Relaxed structures: amorphous La35Al33Hf32 oxide

A learned potential made each cell by melting and quenching, and DFT then relaxed it at 0 K.

A cell of the glass, with its volume free (Al13Hf12La13O63), relaxed in r2SCAN+rVV10:
101
Lattice="11.1349 0 0 0 11.1349 0 0 0 11.1349" pbc="T T T"
O 6.096 0.452 0.027
Al 9.3 1.471 0.005
Hf 2.032 7.1 0.023
O 0.686 8.677 0.015
Al 5.341 6.248 0.139
Hf 4.74 10.017 0.335
La 4.62 2.334 1.031
O 3.49 8.443 1.144
O 2.221 2.184 1.185
O 6.342 9.182 1.278
O 10.527 4.783 1.648
O 8.589 7.543 1.581
O 8.81 1.735 1.672
O 5.989 6.619 1.667
O 4.232 0.064 1.902
O 1.779 6.538 1.936
O 11.072 0.105 2.049
La 10.588 8.911 2.061
O 7.572 4.366 2.185
La 1.415 4.16 2.262
O 3.976 4.245 2.341
Al 7.016 7.913 2.414
Hf 9.144 5.759 2.583
O 6.006 2.221 2.727
Al 7.671 2.688 2.654
La 2.082 0.419 2.764
Hf 5.669 5.058 2.941
Hf 2.937 7.841 3.059
Hf 9.75 0.793 3.387
O 1.52 9.301 3.404
O 8.961 10.086 3.358
O 10.392 7.104 3.63
La 5.821 10.993 3.64
O 4.519 6.649 3.695
O 7.483 6.488 3.774
O 0.101 2.41 3.852
O 6.639 8.785 3.955
O 8.13 1.86 4.153
O 4.013 9.159 4.269
O 9.286 4.567 4.356
O 3.672 0.848 4.542
O 6.209 4.553 4.808
O 2.057 7.065 4.945
Al 10.709 3.723 4.954
O 0.791 5.01 5.11
Al 0.157 6.855 5.134
Hf 5.322 7.79 5.18
O 9.892 0.186 5.396
Hf 8.004 5.629 5.606
La 8.811 9.083 5.636
Al 2.48 5.533 5.926
La 2.153 9.538 5.912
O 3.204 3.821 5.971
O 6.601 10.714 5.984
O 0.181 8.445 6.109
O 1.414 0.865 6.167
Hf 3.289 1.771 6.17
O 4.272 6.153 6.223
O 9.715 6.544 6.211
Al 10.873 1.179 6.403
O 10.235 2.86 6.421
O 6.962 7.259 6.356
La 7.693 1.727 6.45
O 5.29 2.268 6.514
Hf 5.238 4.289 6.509
O 4.514 8.899 6.773
O 7.394 4.24 7.027
O 3.625 0.365 7.603
O 1.987 5.797 7.623
Hf 5.361 10.571 7.665
O 9.896 1.006 7.927
O 9.292 9.305 8.18
O 6.926 0.505 8.399
O 1.01 3.178 8.374
O 5.244 4.953 8.414
La 10.704 7.128 8.426
La 4.329 7.254 8.461
O 9.779 4.831 8.614
Hf 10.222 2.971 8.662
Al 10.031 10.694 8.944
Al 1.758 4.693 8.958
O 0.653 10.673 9.065
O 2.313 8.231 9.228
O 5.319 9.514 9.422
La 7.673 5.155 9.483
O 5.217 2.368 9.656
Al 4.676 4.001 9.725
Al 6.674 1.434 9.84
O 2.976 3.773 9.841
O 8.925 7.043 9.783
La 1.898 1.6 10.024
O 8.195 2.428 9.993
O 6.25 7.019 10.004
Al 1.658 9.641 10.014
O 0.983 5.747 10.138
La 7.747 8.872 10.306
O 10.777 2.174 10.468
O 9.237 10.936 10.52
O 3.75 6.257 10.593
O 2.873 10.705 10.704
O 5.675 4.516 11.097

A cell of the glass, with its volume free (Al12Hf12La14O63), relaxed in r2SCAN+rVV10:
101
Lattice="11.1797 0 0 0 11.1797 0 0 0 11.1797" pbc="T T T"
O 4.276 1.927 0.165
O 7.022 9.998 0.374
O 3.62 5.866 0.523
La 1.052 5.312 0.618
O 3.158 10.397 0.605
O 1.493 1.337 0.725
O 6.744 6.697 0.659
Hf 8.374 0.333 1.032
Al 6.316 8.424 0.968
O 11.073 3.484 1.331
La 10.498 8.821 1.413
Al 5.384 2.216 1.528
O 7.127 1.83 1.577
Al 8.226 6.468 1.584
O 1.482 7.738 1.561
O 10.015 1.282 1.681
O 10.032 6.411 1.79
O 5.306 3.904 1.98
Al 4.006 5.047 2.036
La 8.907 3.461 2.093
O 7.951 8.157 2.126
O 5.052 8.694 2.215
O 4.941 0.729 2.446
Hf 3.796 10.362 2.437
O 2.468 4.343 2.657
O 8.451 10.585 2.895
La 1.083 2.132 3.031
O 7.939 5.439 2.996
Al 1.562 7.895 3.321
O 2.307 0.017 3.631
O 4.244 6.009 3.565
O 0.089 8.787 3.621
Al 7.894 9.055 3.605
O 3.016 8.81 3.727
O 10.564 3.895 4.005
La 10.024 6.196 4.243
La 6.711 0.707 4.329
O 1.354 6.466 4.336
Hf 4.925 7.887 4.283
O 8.155 2.683 4.379
O 6.366 9.313 4.398
O 5.278 2.545 4.471
O 10.764 1.197 4.558
La 6.447 4.577 4.668
Hf 2.666 4.933 4.681
O 8.898 8.337 4.854
Al 9.82 2.601 4.962
O 2.26 3.01 5.086
O 4.496 0.09 5.292
La 10.353 10.311 5.345
O 6.085 6.808 5.445
Hf 2.778 10.259 5.405
Hf 3.96 2.017 5.817
O 8.523 5.361 5.948
O 3.851 8.471 5.945
O 8.241 0.073 6.011
O 4.287 4.551 5.959
O 1.216 9.521 6.505
O 2.349 0.708 6.685
O 10.018 2.859 6.685
O 1.988 5.307 6.775
La 7.603 7.904 6.829
Al 9.142 4.321 7.196
O 5.206 2.102 7.317
Al 3.62 5.094 7.484
Al 4.229 8.297 7.645
La 1.028 7.287 7.703
O 10.489 10.712 7.803
O 5.775 8.991 7.89
La 8.469 1.042 7.975
La 0.98 3.284 7.998
O 9.899 7.803 8.035
O 10.385 5.192 8.104
O 4.107 6.617 8.219
O 8.118 3.505 8.338
Hf 1.486 10.841 8.3
O 2.964 9.165 8.473
O 3.55 3.831 8.695
O 7.492 6.462 8.763
O 8.058 9.878 8.792
O 0.467 1.275 9.177
O 3.092 0.79 9.342
Hf 4.767 2.19 9.251
Hf 9.976 9.44 9.337
O 6.211 0.703 9.367
Hf 9.27 6.25 9.479
Hf 6.271 9.945 9.604
O 0.791 9.484 9.731
O 1.243 6.656 9.825
Al 7.897 3.434 10.064
O 6.139 3.469 10.142
O 0.479 3.699 10.103
La 5.527 5.771 10.171
O 8.845 2.018 10.579
O 5.244 8.406 10.596
O 9.549 7.826 10.656
La 2.814 8.202 10.754
O 8.595 4.858 10.913
Hf 10.995 1.998 11.008
O 9.763 10.585 11.022
Al 2.924 0.829 11.092

A cell of the glass, with its volume free (Al13Hf12La13O63), relaxed in r2SCAN+rVV10:
101
Lattice="11.1349 0 0 0 11.1349 0 0 0 11.1349" pbc="T T T"
O 4.087 1.69 0.207
O 6.657 2.755 0.344
O 10.722 9.725 0.347
La 9.423 6.364 0.414
Al 4.956 3.176 0.493
Al 4.994 9.561 0.456
O 9.818 3.05 0.703
O 6.666 10.065 0.687
O 2.831 5.895 0.8
O 1.514 0.325 0.871
O 7.074 6.081 0.988
Hf 8.782 10.059 0.96
Hf 8.248 2.074 1.339
O 1.95 8.73 1.301
Al 0.327 3.394 1.398
O 0.034 5.136 1.676
Al 0.771 10.05 1.689
O 4.213 10.16 1.906
O 8.432 8.345 2.011
O 4.592 3.896 2.08
Al 3.073 4.852 2.187
La 3.148 1.096 2.306
O 8.282 0.388 2.489
O 1.942 3.491 2.531
O 10.295 10.115 2.649
O 5.338 7.893 2.726
O 7.623 3.193 2.847
Hf 7.008 6.824 2.819
O 10.954 2.419 3.118
Al 10.938 6.009 3.154
O 9.17 6.244 3.192
O 5.321 1.379 3.274
O 0.306 7.653 3.319
La 3.033 8.136 3.271
La 6.179 10.234 3.323
O 1.436 10.678 3.466
Hf 5.802 3.235 3.746
O 2.959 5.734 3.687
Hf 9.587 8.422 3.829
Hf 10.473 0.543 4.083
Al 0.995 3.447 4.058
O 6.676 5.322 4.149
O 7.539 8.208 4.394
O 0.027 4.87 4.47
La 8.852 3.913 4.551
O 3.536 9.763 4.878
O 4.423 3.64 5.113
O 9.231 1.649 5.157
O 9.823 10.061 5.204
Al 1.949 10.66 5.222
O 0.771 0.941 5.501
O 6.805 2.8 5.588
O 1.793 3.392 5.602
Hf 3.33 5.298 5.681
O 9.934 7.556 5.694
O 6.027 10.655 5.691
O 4.72 6.596 5.993
La 6.906 6.805 6.208
O 3.108 0.638 6.286
O 1.972 6.668 6.283
O 1.187 9.475 6.314
Al 4.392 10.513 6.255
La 7.766 0.652 6.639
Al 1.865 1.909 6.581
O 8.718 5.146 6.563
Al 10.54 9.006 6.552
La 11.022 5.792 6.825
Hf 5.332 3.277 6.981
O 3.596 4.228 7.453
Hf 2.279 8.156 7.648
O 4.088 9.319 7.594
O 5.46 1.544 7.841
O 9.298 9.419 7.825
O 6.427 4.654 7.921
O 0.198 7.903 7.911
O 1.676 2.142 8.305
Hf 8.435 4.213 8.312
O 8.287 2.214 8.497
O 10.477 4.149 8.479
O 6.551 7.822 8.493
O 6.757 10.244 8.608
Al 7.915 8.959 8.804
O 2.672 6.656 8.989
Al 5.242 9.158 8.962
O 0.097 11.018 9.102
La 2.377 4.248 9.468
O 1.906 9.135 9.502
Hf 10.818 9.131 9.554
La 10.499 1.956 9.676
O 8.276 5.527 9.749
La 2.423 0.388 9.887
La 6.319 0.97 9.945
La 5.931 6.027 10.125
O 4.581 10.476 10.067
O 4.541 4.197 10.3
O 8.799 8.672 10.285
O 4.681 8.113 10.537
O 0.274 7.236 10.554
Hf 2.21 7.5 10.861
O 8.626 0.685 10.953
O 1.159 3.002 11.012

A cell of the glass, with its volume free (Al13Hf12La13O63), relaxed in r2SCAN+rVV10:
101
Lattice="11.1589 0 0 0 11.1589 0 0 0 11.1589" pbc="T T T"
O 4.33 4.637 0.021
O 3.586 1.989 0.449
O 8.6 2.723 0.409
O 3.751 7.229 0.521
La 4.663 9.502 0.602
O 6.524 0.056 1.175
Hf 9.863 4.091 1.408
O 10.854 9.526 1.424
La 9.035 0.26 1.698
O 1.394 1.106 1.663
O 8.702 7.373 1.736
O 5.839 6.614 1.829
O 0.503 4.748 1.946
Al 4.12 6.934 2.254
Hf 3.343 1.673 2.423
O 10.07 2.364 2.439
O 4.212 11.025 2.352
Al 9.876 8.433 2.483
O 8.597 4.974 2.559
Al 7.408 6.426 2.706
Al 5.907 0.542 2.911
La 1.773 9.715 2.911
O 5.191 2.23 2.981
O 3.811 8.495 2.972
O 3.272 5.889 3.341
O 8.948 9.683 3.269
O 7.61 0.929 3.377
O 2.345 3.169 3.42
Hf 0.578 1.967 3.512
O 11.062 7.754 3.626
O 2.115 0.613 4.006
O 6.622 5.149 3.962
O 7.159 7.655 4.036
La 7.932 3.099 4.107
La 1.187 5.34 4.108
O 10.535 0.673 4.461
La 4.457 4.123 4.456
O 5.653 10.963 4.672
O 11.155 3.183 5.068
O 2.202 9.507 5.18
La 7.859 9.907 5.218
Al 10.518 7.767 5.321
O 6 2.632 5.496
La 4.19 8.419 5.48
Hf 7.103 6.349 5.563
O 9.152 6.7 5.637
Al 2.55 0.029 5.75
Al 5.178 1.065 5.84
O 3.496 1.611 5.89
O 5.119 5.914 6.005
O 0.568 6.804 6.138
O 10.268 9.311 6.08
O 2.787 4.586 6.164
Hf 10.324 1.524 6.251
O 8.4 1.783 6.268
O 7.782 4.484 6.337
O 6.372 8.121 6.477
O 1.071 0.407 6.733
O 3.908 10.489 6.951
Al 0.116 10.123 7.268
La 2.021 2.817 7.411
Hf 6.914 2.927 7.357
O 3.004 7.274 7.373
O 5.83 1.101 7.521
La 9.852 5.246 7.468
O 10.821 2.963 7.632
Hf 4.005 5.548 7.62
Al 1.287 7.336 7.681
O 10.012 0.109 7.919
O 7.631 9.773 7.99
O 5.284 3.821 8.217
Al 4.53 0.214 8.356
O 8.217 6.779 8.408
O 0.87 8.968 8.374
Hf 6.759 8.051 8.491
O 0.56 6.085 8.676
O 8.199 3.413 8.868
O 5.211 6.629 8.9
O 2.92 4.374 8.954
Al 8.862 10.401 9.006
O 3.305 1.355 9.053
La 10.128 2.151 9.719
O 5.321 10.79 9.828
O 9.675 9.136 9.909
Hf 4.268 3.119 9.979
O 8.237 0.39 10.174
O 1.174 2.734 10.209
O 0.106 0.196 10.418
O 6.153 2.343 10.381
Al 7.482 3.538 10.491
Al 6.564 0.623 10.649
O 6.561 8.087 10.551
Hf 0.451 9.271 10.6
O 10.208 4.738 10.678
La 9.12 6.933 10.663
Hf 1.925 0.982 10.835
La 1.443 5.32 10.786
O 7.204 5.19 10.918
Hf 5.497 6.272 10.929
O 0.388 7.375 11.119
O 2.349 10.065 11.134

A cell of the glass, with its volume free (Al12Hf13La14O65), relaxed in r2SCAN+rVV10:
104
Lattice="11.1774 0 0 0 11.1774 0 0 0 11.1774" pbc="T T T"
O 3.161 1.812 0.136
O 0.438 7.319 0.15
La 9.099 7.838 0.243
O 0.246 1.983 0.425
Al 1.358 8.938 0.356
O 1.629 10.749 0.355
O 4.707 4.595 0.554
O 6.191 1.176 0.711
O 3.028 8.537 0.98
Hf 6.703 5.098 1.091
O 8.365 10.406 1.106
La 4.038 10.81 1.242
O 0.284 4.468 1.345
O 8.711 5.25 1.433
Al 0.823 6.121 1.377
O 2.529 5.89 1.629
O 0.058 9.265 1.79
La 2.604 3.459 1.882
La 11.126 0.475 2.191
Al 6.212 1.824 2.31
O 6.329 6.605 2.446
O 6.413 3.559 2.506
O 4.51 1.61 2.764
O 11.148 6.724 2.797
O 8.735 8.256 2.766
O 5.882 9.584 2.834
O 9.856 2.384 2.87
La 3.907 7.28 2.855
Hf 7.809 10.198 2.995
Al 10.538 8.314 3.128
La 10.059 4.714 3.334
O 7.331 1.016 3.428
O 1.71 1.647 3.353
O 3.989 4.669 3.745
Al 7.239 7.444 3.765
O 3.573 9.804 3.859
O 9.431 10.788 4.072
O 1.297 4.062 4.171
Hf 5.721 3.87 4.408
Hf 9.027 1.709 4.598
O 7.97 3.626 4.607
La 3.5 0.835 4.679
O 8.395 6.442 4.671
O 2.377 6.762 4.705
O 5.531 7.344 4.744
Al 2.594 5.01 4.812
O 11.007 8.761 4.776
O 7.394 9.024 4.846
Al 0.843 2.442 4.894
Hf 5.258 9.331 4.914
O 11.047 0.939 5.023
O 5.349 2.264 5.389
Al 10.817 10.433 5.494
O 10.467 3.236 5.586
Al 7.96 5.053 5.605
O 6.273 4.996 5.983
Hf 1.766 8.045 6.139
O 2.047 2.024 6.161
O 5.375 10.834 6.212
O 3.25 4.62 6.365
O 3.78 8.672 6.366
O 8.22 1.433 6.463
O 1.238 10.037 6.472
La 8.923 8.1 6.677
O 9.038 5.241 6.924
La 4.745 6.536 6.979
Hf 6.238 1.407 7.059
O 9.849 10.356 7.055
Al 10.296 4.021 7.161
O 0.058 7.833 7.328
O 2.374 6.804 7.641
Al 2.599 1.579 7.728
O 0.406 5.018 7.729
O 7.141 7.205 7.923
O 4.322 1.381 7.966
O 6.502 2.984 8.222
Hf 2.344 4.666 8.173
Hf 9.119 1.025 8.381
O 9.639 2.998 8.444
Hf 0.355 9.853 8.417
La 4.162 10.053 8.421
O 7.131 0.2 8.537
O 2.135 0.098 8.618
La 7.615 4.916 8.812
O 2.046 2.753 8.912
O 4.276 4.94 8.911
O 4.862 7.925 9.093
O 10.909 0.432 9.19
Hf 0.278 6.802 9.182
O 10.204 8.609 9.445
Al 6.549 7.811 9.484
O 1.629 8.744 9.624
O 9.77 5.841 9.82
O 1.755 5.551 9.937
La 5.05 2.833 10.113
O 7.509 9.065 10.144
Hf 1.487 1.191 10.342
O 8.635 1.252 10.303
O 5.145 10.543 10.439
La 3.698 6.506 10.647
O 6.751 6.507 10.664
Hf 7.21 11.03 10.669
O 7.262 3.778 10.811
La 9.728 3.53 11.121

A cell of the glass, with its volume free (Al13Hf12La13O63), relaxed in r2SCAN+rVV10:
101
Lattice="10.9436 0 0 0 10.9436 0 0 0 10.9436" pbc="T T T"
O 6.995 2.429 0.005
Hf 8.816 4.246 0.009
Hf 5.425 3.845 0.102
O 4.849 5.933 0.296
Hf 10.315 10.162 0.264
O 1.181 9.048 0.55
O 5.787 10.742 0.799
Al 0.335 2.205 0.895
O 9.582 2.581 0.902
O 7.246 4.884 0.97
O 3.52 8.037 1.115
O 9.989 5.269 1.264
O 6.466 7.803 1.343
O 9.548 8.494 1.385
Al 4.853 7.106 1.899
O 5.172 3.381 2.024
La 2.195 4.496 2.048
Al 2.015 8.514 2.032
O 1.306 6.753 2.148
O 1.384 2.167 2.278
La 7.561 2.014 2.368
O 2.612 10.426 2.36
O 10.787 10.791 2.38
Hf 6.35 9.672 2.467
O 8.118 10.743 2.479
La 8.39 6.433 2.6
O 4.035 5.835 2.852
Al 1.356 0.569 3.009
Hf 9.481 9.413 3.251
O 4.989 8.312 3.369
O 5.58 0.055 3.786
O 9.594 2.386 3.76
Hf 5.026 4.356 3.76
O 6.681 5.685 3.811
O 1.624 8.502 3.825
O 7.693 8.556 3.759
O 0.657 4.836 3.925
Al 0.846 6.691 3.869
O 10.228 7.556 4.115
O 3.292 3.6 4.262
O 6.644 3.073 4.388
Al 10.204 3.878 4.46
La 3.589 9.774 4.501
O 1.432 0.709 4.816
O 8.965 5.052 4.796
O 10.249 9.953 5.043
Al 7.316 4.508 5.236
Hf 10.156 1.11 5.303
La 6.265 7.576 5.478
Al 0.3 8.473 5.494
O 1.28 6.76 5.658
O 5.652 5.165 5.842
O 8.36 0.691 5.86
La 6.121 1.231 5.946
O 10.726 3.06 5.986
La 2.009 3.972 6.091
O 3.921 0.052 6.52
O 4.104 8.233 6.509
O 1.676 9.18 6.471
O 6.381 9.75 6.534
Al 2.587 7.296 6.826
O 7.756 4.017 6.858
O 3.269 5.656 6.938
Hf 1.951 0.269 6.956
O 10.457 8.177 7.127
O 10.82 0.548 7.19
O 4.877 2.91 7.347
O 7.782 7.273 7.342
La 9.554 5.766 7.425
La 8.597 9.734 7.539
Hf 4.984 4.939 7.726
Hf 4.89 9.65 7.937
O 2.32 2.035 7.958
O 7.233 1.47 8.275
O 0.748 4.523 8.306
Al 0.835 8.876 8.284
Al 7.489 3.19 8.354
O 1.976 7.497 8.556
O 5.024 6.769 8.71
O 1.865 10.32 8.723
Al 3.969 2.249 8.751
La 10.868 2.175 8.814
O 4.78 0.529 8.916
O 9.068 3.514 9.049
O 6.681 9.521 9.112
O 3.616 4.192 9.183
O 6.434 4.389 9.216
O 10.444 9.036 9.506
Al 1.915 4.46 9.604
O 4.064 9.01 9.693
O 9.027 6.069 9.794
La 6.945 7.194 9.967
Hf 6.743 0.504 10.061
Hf 3.539 7.14 10.104
O 8.686 0.024 10.311
O 4.178 2.257 10.569
O 2.08 5.818 10.698
O 0.579 0.803 10.797
O 1.13 3.386 10.772
La 0.037 6.97 10.936
La 3.209 10.794 10.926
